Relaxed crystal structures

TlSbTe2 (R-3m), relaxed in r2SCANh:
{"group": "R-3m", "cell": {"a": 4.457, "c": 23.777}, "sites": [["Tl", "3a", 0, 0, 0], ["Sb", "3b", 0, 0, 0.5], ["Te", "6c", 0, 0, 0.2385]]}

NaBiTe2 (I41/amd), relaxed in r2SCAN:
{"group": "I4_1/amd", "origin": 1, "cell": {"a": 6.308, "c": 13.064}, "sites": [["Na", "4a", 0, 0, 0], ["Bi", "4b", 0, 0, 0.5], ["Te", "8e", 0, 0, 0.2591]]}

SrPbS2 (P4/nmm), relaxed in r2SCAN:
{"group": "P4/nmm", "origin": 2, "cell": {"a": 4.247, "c": 12.046}, "sites": [["Sr", "2c", 0.25, 0.25, 0.1275], ["Pb", "2c", 0.25, 0.25, 0.6246], ["S", "2c", 0.25, 0.25, 0.3748], ["S", "2c", 0.25, 0.25, 0.875]]}
